Relaxed crystal structures

CsYMo2O8 (P2/c), relaxed in r2SCAN:
{"group": "P2/c", "cell": {"a": 9.654, "b": 5.036, "c": 8.002, "beta": 93.01}, "sites": [["Cs", "2e", 0, 0.0602, 0.25], ["Y", "2f", 0.5, -0.0013, 0.25], ["Mo", "4g", 0.3064, 0.4783, 0.4874], ["O", "4g", 0.1421, 0.3883, 0.9746], ["O", "4g", 0.3161, 0.26, 0.3137], ["O", "4g", 0.3157, 0.2632, 0.6637], ["O", "4g", 0.434, 0.2503, 0.9959]]}
